Relaxed structures: I4/mcm CuAl2(110) on Fm-3m CaS(100)

5 cells of CuAl2(110) on 6 of CaS(100), with [1-13] along [011]; the film is strained by −0.6% and −3.9% in the plane and +1.8% along its normal. The learned potential PET-MAD placed the film on the substrate, for up to three pairs of terminations. DFT then relaxed up to 6 Å on each side of the interface, with the rest of the substrate held and the rest of the film rigid, and the same atoms of each slab alone.

The interface (60 Al, 42 Ca, 30 Cu and 42 S atoms), relaxed in r2SCAN+rVV10:
174
Lattice="-8.0386 0 0 -4.0193 -12.0579 0 0 0 44.8" pbc="T T F"
S -10.045 -10.05 7.013
S -6.026 -10.05 7.013
S -10.045 -6.031 7.013
S -6.026 -6.031 7.013
S -6.026 -2.012 7.013
S -2.006 -2.012 7.013
Ca -8.035 -8.041 7.094
Ca -4.016 -8.041 7.094
Ca -8.035 -4.022 7.094
Ca -4.016 -4.022 7.094
Ca -8.035 -0.003 7.094
Ca -4.016 -0.003 7.094
Ca -10.046 -10.049 9.853
Ca -6.027 -10.049 9.853
S -8.038 -8.039 9.887
S -4.019 -8.039 9.887
Ca -10.046 -6.03 9.853
Ca -6.027 -6.03 9.853
S -8.038 -4.02 9.887
S -4.019 -4.02 9.887
Ca -6.027 -2.01 9.853
Ca -2.007 -2.01 9.853
S -4.019 -0.001 9.887
S 0 -0.001 9.887
S -10.048 -10.048 12.71
S -6.029 -10.048 12.71
Ca -8.039 -8.039 12.71
Ca -4.019 -8.039 12.71
S -6.029 -6.029 12.71
S -2.01 -6.029 12.71
Ca -8.039 -4.019 12.71
Ca -4.019 -4.019 12.71
S -6.029 -2.01 12.71
S -2.01 -2.01 12.71
Ca -4.019 0 12.71
Ca 0 0 12.71
Ca -10.048 -10.048 15.552
Ca -6.029 -10.048 15.552
S -8.039 -8.039 15.552
S -4.019 -8.039 15.552
Ca -6.029 -6.029 15.552
Ca -2.01 -6.029 15.552
S -8.039 -4.019 15.552
S -4.019 -4.019 15.552
Ca -6.029 -2.01 15.552
Ca -2.01 -2.01 15.552
S -4.019 0 15.552
S 0 0 15.552
S -10.048 -10.048 18.394
S -6.029 -10.048 18.394
Ca -8.039 -8.039 18.394
Ca -4.019 -8.039 18.394
S -6.029 -6.029 18.394
S -2.01 -6.029 18.394
Ca -8.039 -4.019 18.394
Ca -4.019 -4.019 18.394
S -6.029 -2.01 18.394
S -2.01 -2.01 18.394
Ca -4.019 0 18.394
Ca 0 0 18.394
Ca -10.053 -10.042 21.186
Ca -6.026 -10.043 21.224
Ca -10.046 -6.037 21.186
Ca -6.034 -6.036 21.224
S -4.001 -4.018 21.216
Ca -6.033 -2.037 21.208
Ca -2.008 -1.984 21.207
S -4.04 -0.004 21.216
S -8.05 -8.04 21.26
S -4.011 -8.04 21.26
S -8.06 -4.012 21.264
S -8.019 -0.009 21.265
Ca -8.071 -12.02 24.043
S -10.044 -10.064 23.984
S -6.043 -10.053 23.98
S -6.02 -6.028 23.979
S -2.018 -6.018 23.984
Ca -3.991 -4.061 24.043
S -5.993 -2.126 24.032
S -2.05 -1.898 24.03
Ca -4.035 -8.067 24.208
Ca -8.027 -8.013 24.206
Ca -8.08 -4.017 24.166
Ca -8.002 -0.007 24.167
Cu -6.022 -10.503 26.346
Al -10.036 -10.384 26.349
Al -2.028 -5.703 26.349
Cu -6.042 -5.587 26.347
Al -5.96 -2.99 26.346
Al -2.085 -1.041 26.344
Al -6.033 -8.045 26.86
Cu -7.994 -11.695 27.102
Cu -4.07 -4.394 27.102
Cu -4.031 -9.245 27.178
Cu -10.052 -8.044 27.183
Cu -8.034 -6.844 27.177
Cu -1.97 -3.348 27.159
Cu -8.042 -2.016 27.157
Cu -6.076 -0.682 27.158
Al -4.173 -11.628 27.688
Al -7.892 -4.461 27.688
Al -4.016 -6.732 27.849
Al -8.049 -9.357 27.851
Al -4.022 -2.015 27.903
Al -6.682 -11.682 29.232
Al -5.406 -9.29 29.248
Al -6.66 -6.8 29.248
Al -5.383 -4.408 29.231
Al -6.635 -2.021 29.23
Al -1.411 -2.011 29.23
Al -9.389 -11.618 29.273
Al -10.678 -9.275 29.281
Al -9.426 -6.814 29.281
Al -2.676 -4.471 29.273
Al -4.029 -11.645 30.495
Al -8.037 -4.445 30.495
Al -8.056 -9.282 30.576
Al -4.011 -6.807 30.576
Al -4.024 -2.016 30.592
Cu -8.041 -11.678 31.418
Cu -6.027 -10.466 31.42
Cu -4.03 -9.232 31.393
Cu -10.053 -8.045 31.45
Cu -8.036 -6.858 31.394
Cu -6.039 -5.624 31.42
Cu -4.025 -4.412 31.418
Cu -1.996 -3.231 31.425
Cu -8.043 -2.016 31.354
Cu -6.052 -0.801 31.425
Al -10.052 -10.457 32.24
Al -6.033 -8.046 32.24
Al -2.014 -5.634 32.24
Al -6.033 -3.222 32.24
Al -2.014 -0.811 32.24
Al -4.645 -10.488 33.561
Al -7.427 -10.422 33.56
Al -8.664 -8.076 33.561
Al -3.407 -8.01 33.56
Al -4.645 -5.665 33.561
Al -7.427 -5.599 33.56
Al -8.664 -3.253 33.561
Al -3.407 -3.187 33.56
Al -7.427 -0.775 33.56
Al -4.645 -0.841 33.561
Al -10.058 -10.456 34.95
Al -6.039 -8.044 34.95
Al -2.02 -5.633 34.95
Al -6.039 -3.221 34.95
Al -2.02 -0.809 34.95
Cu -8.047 -11.661 35.697
Cu -6.036 -10.455 35.678
Cu -4.027 -9.249 35.697
Cu -10.056 -8.043 35.678
Cu -8.047 -6.838 35.697
Cu -6.036 -5.632 35.678
Cu -4.027 -4.426 35.697
Cu -2.017 -3.22 35.678
Cu -8.047 -2.015 35.697
Cu -6.036 -0.808 35.678
Al -4.029 -11.662 36.662
Al -8.048 -9.251 36.662
Al -4.029 -6.839 36.662
Al -8.048 -4.428 36.662
Al -4.029 -2.016 36.662
Al -9.415 -11.655 37.866
Al -6.678 -11.671 37.866
Al -10.698 -9.26 37.866
Al -5.395 -9.243 37.866
Al -9.415 -6.832 37.866
Al -6.678 -6.848 37.866
Al -5.395 -4.42 37.866
Al -2.659 -4.437 37.866
Al -6.678 -2.025 37.866
Al -1.376 -2.009 37.866

The strained slab of I4/mcm CuAl2(110) alone (60 Al and 30 Cu atoms), relaxed in r2SCAN+rVV10:
90
Lattice="-8.0386 0 0 -4.0193 -12.0579 0 0 0 25.6" pbc="T T F"
Al -10.052 -10.456 7.039
Al -6.033 -8.045 7.039
Al -2.013 -5.633 7.039
Al -6.033 -3.221 7.039
Al -2.013 -0.81 7.039
Cu -6.033 -10.456 7.61
Cu -10.052 -8.045 7.61
Cu -6.033 -5.633 7.61
Cu -2.013 -3.221 7.611
Cu -6.033 -0.81 7.61
Cu -8.042 -11.662 7.665
Cu -4.023 -9.25 7.665
Cu -8.042 -6.839 7.665
Cu -4.023 -4.427 7.665
Cu -8.042 -2.016 7.665
Al -4.023 -11.662 8.411
Al -8.042 -9.25 8.411
Al -4.023 -6.839 8.411
Al -8.042 -4.427 8.411
Al -4.023 -2.016 8.411
Al -6.659 -11.681 9.78
Al -9.426 -11.642 9.78
Al -10.678 -9.27 9.78
Al -5.406 -9.231 9.78
Al -6.659 -6.858 9.78
Al -9.425 -6.819 9.78
Al -5.406 -4.407 9.78
Al -2.639 -4.447 9.78
Al -6.659 -2.035 9.78
Al -1.387 -1.996 9.78
Al -4.023 -11.662 11.121
Al -8.042 -9.25 11.121
Al -4.023 -6.839 11.121
Al -8.042 -4.427 11.121
Al -4.023 -2.015 11.121
Cu -8.042 -11.662 11.93
Cu -4.023 -9.25 11.93
Cu -8.042 -6.839 11.93
Cu -4.023 -4.427 11.93
Cu -8.042 -2.016 11.93
Cu -6.033 -10.456 11.963
Cu -10.052 -8.044 11.963
Cu -6.033 -5.633 11.963
Cu -2.013 -3.221 11.963
Cu -6.033 -0.81 11.963
Al -10.052 -10.457 12.78
Al -6.032 -8.045 12.78
Al -2.013 -5.633 12.78
Al -6.032 -3.222 12.78
Al -2.013 -0.81 12.78
Al -4.644 -10.487 14.101
Al -7.426 -10.421 14.1
Al -8.663 -8.075 14.101
Al -3.406 -8.01 14.1
Al -4.644 -5.664 14.101
Al -7.426 -5.598 14.1
Al -8.663 -3.252 14.101
Al -3.406 -3.186 14.1
Al -7.426 -0.775 14.1
Al -4.644 -0.841 14.101
Al -10.057 -10.455 15.489
Al -6.038 -8.043 15.489
Al -2.019 -5.632 15.489
Al -6.038 -3.22 15.489
Al -2.019 -0.809 15.489
Cu -8.046 -11.66 16.237
Cu -6.035 -10.454 16.218
Cu -4.027 -9.249 16.237
Cu -10.055 -8.043 16.218
Cu -8.046 -6.837 16.237
Cu -6.035 -5.631 16.218
Cu -4.027 -4.426 16.237
Cu -2.016 -3.219 16.218
Cu -8.046 -2.014 16.237
Cu -6.035 -0.808 16.218
Al -4.028 -11.662 17.202
Al -8.047 -9.25 17.202
Al -4.028 -6.839 17.202
Al -8.047 -4.427 17.202
Al -4.028 -2.015 17.202
Al -9.414 -11.654 18.406
Al -6.677 -11.671 18.406
Al -10.697 -9.259 18.406
Al -5.394 -9.243 18.406
Al -9.414 -6.831 18.406
Al -6.678 -6.848 18.406
Al -5.394 -4.42 18.406
Al -2.658 -4.436 18.406
Al -6.678 -2.024 18.406
Al -1.375 -2.008 18.406

The interface (60 Al, 42 Ca, 30 Cu and 42 S atoms), relaxed in r2SCAN+rVV10:
174
Lattice="-8.0386 0 0 -4.0193 -12.0579 0 0 0 44.8" pbc="T T F"
S -10.045 -10.05 6.937
S -6.026 -10.05 6.937
S -10.045 -6.031 6.937
S -6.026 -6.031 6.937
S -6.026 -2.012 6.937
S -2.006 -2.012 6.937
Ca -8.035 -8.041 7.018
Ca -4.016 -8.041 7.018
Ca -8.035 -4.022 7.018
Ca -4.016 -4.022 7.018
Ca -8.035 -0.003 7.018
Ca -4.016 -0.003 7.018
Ca -10.046 -10.049 9.777
Ca -6.027 -10.049 9.777
S -8.038 -8.039 9.812
S -4.019 -8.039 9.812
Ca -10.046 -6.03 9.777
Ca -6.027 -6.03 9.777
S -8.038 -4.02 9.812
S -4.019 -4.02 9.812
Ca -6.027 -2.01 9.777
Ca -2.007 -2.01 9.777
S -4.019 -0.001 9.812
S 0 -0.001 9.812
S -10.048 -10.048 12.634
S -6.029 -10.048 12.634
Ca -8.039 -8.039 12.634
Ca -4.019 -8.039 12.634
S -6.029 -6.029 12.634
S -2.01 -6.029 12.634
Ca -8.039 -4.019 12.634
Ca -4.019 -4.019 12.634
S -6.029 -2.01 12.634
S -2.01 -2.01 12.634
Ca -4.019 0 12.634
Ca 0 0 12.634
Ca -10.048 -10.048 15.476
Ca -6.029 -10.048 15.476
S -8.039 -8.039 15.476
S -4.019 -8.039 15.476
Ca -6.029 -6.029 15.476
Ca -2.01 -6.029 15.476
S -8.039 -4.019 15.476
S -4.019 -4.019 15.476
Ca -6.029 -2.01 15.476
Ca -2.01 -2.01 15.476
S -4.019 0 15.476
S 0 0 15.476
S -10.048 -10.048 18.318
S -6.029 -10.048 18.318
Ca -8.039 -8.039 18.318
Ca -4.019 -8.039 18.318
S -6.029 -6.029 18.318
S -2.01 -6.029 18.318
Ca -8.039 -4.019 18.318
Ca -4.019 -4.019 18.318
S -6.029 -2.01 18.318
S -2.01 -2.01 18.318
Ca -4.019 0 18.318
Ca 0 0 18.318
S -8.051 -12.052 21.143
Ca -10.078 -10.041 21.132
Ca -6.014 -10.048 21.14
S -8.027 -8.043 21.143
Ca -2.023 -6.028 21.107
S -8.032 -4.025 21.144
S -4.04 -4.004 21.137
Ca -2.003 -2.009 21.12
S -4.041 -8.031 21.166
Ca -6.026 -6.021 21.161
Ca -6.055 -2.008 21.153
S -0.005 0.001 21.176
S -2.023 -6.03 23.838
Ca -8.054 -12.052 23.918
S -10.086 -10.056 23.923
Ca -8.091 -8.041 23.931
Ca -3.981 -3.979 23.942
S -2.015 -1.995 23.888
S -6.015 -10.026 23.993
Ca -3.994 -7.979 24.05
Ca -8.105 -4.067 23.972
S -6.078 -2.034 24.047
S -6.022 -5.989 24.093
Ca -0.019 -0.019 24.086
Al -5.522 -9.918 26.493
Al -10.746 -9.825 26.549
Al -6.746 -2.635 26.593
Al -1.485 -2.631 26.602
Al -5.496 -5.044 26.652
Al -9.492 -7.385 26.823
Al -2.76 -5.062 26.752
Al -6.816 -7.617 26.889
Al -2.792 -0.331 26.89
Al -5.447 -0.072 26.892
Al -4.108 -7.46 27.82
Al -8.175 -5.046 27.845
Al -0.118 -0.229 27.788
Al -8.163 -9.872 27.937
Al -4.101 -2.645 27.865
Cu -4.131 -9.867 28.819
Cu -6.143 -6.232 28.826
Cu -6.136 -1.46 28.832
Cu -6.127 -11.058 28.891
Cu -10.179 -8.665 28.924
Cu -4.137 -5.016 28.915
Cu -2.115 -3.838 28.926
Cu -8.147 -2.652 28.862
Cu -8.153 -7.48 28.994
Cu -4.128 -0.213 29.011
Al -10.2 -11.084 29.646
Al -2.134 -6.243 29.633
Al -2.096 -1.432 29.631
Al -6.104 -8.656 29.666
Al -6.153 -3.841 29.669
Al -4.751 -11.096 31.037
Al -3.517 -8.638 31.046
Al -4.748 -6.276 31.03
Al -8.776 -3.87 31.048
Al -7.534 -1.408 31.024
Al -7.527 -11.028 31.071
Al -8.78 -8.713 31.071
Al -7.538 -6.213 31.053
Al -3.508 -3.802 31.057
Al -4.752 -1.474 31.06
Al -10.163 -11.076 32.397
Al -6.144 -8.664 32.397
Al -2.125 -6.253 32.397
Al -6.144 -3.841 32.397
Al -2.125 -1.43 32.397
Cu -6.144 -11.075 33.199
Cu -4.134 -9.869 33.219
Cu -10.163 -8.663 33.199
Cu -8.153 -7.457 33.219
Cu -6.144 -6.252 33.199
Cu -4.134 -5.046 33.219
Cu -2.124 -3.84 33.199
Cu -8.153 -2.634 33.219
Cu -6.144 -1.429 33.199
Cu -4.134 -0.223 33.219
Al -8.154 -9.869 34.006
Al -4.135 -7.457 34.006
Al -8.154 -5.046 34.006
Al -4.135 -2.634 34.006
Al -0.115 -0.223 34.006
Al -10.788 -9.889 35.339
Al -5.519 -9.854 35.34
Al -6.768 -7.477 35.339
Al -9.539 -7.443 35.34
Al -2.749 -5.065 35.339
Al -5.519 -5.031 35.34
Al -6.768 -2.654 35.339
Al -1.5 -2.619 35.34
Al -5.519 -0.208 35.34
Al -2.749 -0.242 35.339
Al -8.154 -9.873 36.712
Al -4.135 -7.461 36.712
Al -8.154 -5.05 36.712
Al -4.135 -2.638 36.712
Al -0.116 -0.227 36.712
Cu -4.136 -9.872 37.446
Cu -8.156 -7.461 37.446
Cu -4.136 -5.049 37.446
Cu -8.156 -2.638 37.446
Cu -4.136 -0.226 37.446
Cu -6.145 -11.08 37.498
Cu -10.164 -8.668 37.498
Cu -6.145 -6.257 37.498
Cu -2.126 -3.845 37.498
Cu -6.145 -1.433 37.498
Al -10.168 -11.08 37.983
Al -6.149 -8.668 37.983
Al -2.13 -6.257 37.983
Al -6.149 -3.845 37.983
Al -2.13 -1.434 37.983

The strained slab of I4/mcm CuAl2(110) alone (60 Al and 30 Cu atoms), relaxed in r2SCAN+rVV10:
90
Lattice="-8.0386 0 0 -4.0193 -12.0579 0 0 0 25.6" pbc="T T F"
Al -10.811 -9.886 7.154
Al -5.514 -9.833 7.154
Al -6.792 -7.475 7.154
Al -9.534 -7.421 7.154
Al -2.773 -5.063 7.154
Al -5.514 -5.01 7.154
Al -6.792 -2.652 7.154
Al -1.495 -2.598 7.154
Al -5.514 -0.186 7.154
Al -2.773 -0.24 7.154
Al -8.162 -9.86 8.32
Al -4.143 -7.448 8.32
Al -8.162 -5.036 8.32
Al -4.143 -2.625 8.32
Al -0.124 -0.213 8.32
Cu -4.143 -9.859 9.332
Cu -8.163 -7.448 9.332
Cu -4.143 -5.036 9.332
Cu -8.162 -2.625 9.332
Cu -4.143 -0.213 9.332
Cu -6.153 -11.065 9.355
Cu -10.172 -8.654 9.355
Cu -6.153 -6.242 9.355
Cu -2.133 -3.831 9.355
Cu -6.153 -1.419 9.355
Al -10.172 -11.065 10.058
Al -6.153 -8.654 10.058
Al -2.134 -6.242 10.058
Al -6.153 -3.831 10.058
Al -2.134 -1.419 10.058
Al -4.758 -11.101 11.478
Al -7.547 -11.029 11.478
Al -8.777 -8.69 11.478
Al -3.527 -8.617 11.478
Al -4.758 -6.278 11.478
Al -7.547 -6.206 11.478
Al -8.777 -3.867 11.478
Al -3.527 -3.794 11.478
Al -4.758 -1.455 11.478
Al -7.546 -1.383 11.478
Al -10.171 -11.066 12.82
Al -6.152 -8.654 12.82
Al -2.132 -6.243 12.82
Al -6.152 -3.831 12.82
Al -2.132 -1.42 12.82
Cu -6.151 -11.065 13.622
Cu -4.142 -9.859 13.642
Cu -10.171 -8.653 13.622
Cu -8.161 -7.447 13.642
Cu -6.151 -6.241 13.622
Cu -4.142 -5.036 13.642
Cu -2.132 -3.83 13.622
Cu -8.161 -2.624 13.642
Cu -6.151 -1.418 13.622
Cu -4.142 -0.212 13.642
Al -8.162 -9.859 14.429
Al -4.142 -7.447 14.429
Al -8.162 -5.036 14.429
Al -4.142 -2.624 14.429
Al -0.123 -0.212 14.429
Al -10.795 -9.878 15.762
Al -5.527 -9.844 15.763
Al -6.776 -7.467 15.762
Al -9.546 -7.433 15.763
Al -2.757 -5.055 15.762
Al -5.527 -5.021 15.763
Al -6.776 -2.644 15.762
Al -1.508 -2.609 15.763
Al -5.527 -0.198 15.763
Al -2.757 -0.232 15.762
Al -8.162 -9.863 17.135
Al -4.143 -7.451 17.135
Al -8.162 -5.04 17.135
Al -4.143 -2.628 17.135
Al -0.123 -0.216 17.135
Cu -6.153 -11.07 17.921
Cu -4.144 -9.862 17.869
Cu -10.172 -8.658 17.921
Cu -8.163 -7.451 17.869
Cu -6.153 -6.247 17.921
Cu -4.144 -5.039 17.869
Cu -2.133 -3.835 17.921
Cu -8.163 -2.628 17.869
Cu -6.153 -1.423 17.921
Cu -4.144 -0.216 17.869
Al -10.176 -11.07 18.405
Al -6.157 -8.658 18.405
Al -2.137 -6.247 18.405
Al -6.157 -3.835 18.405
Al -2.137 -1.423 18.405
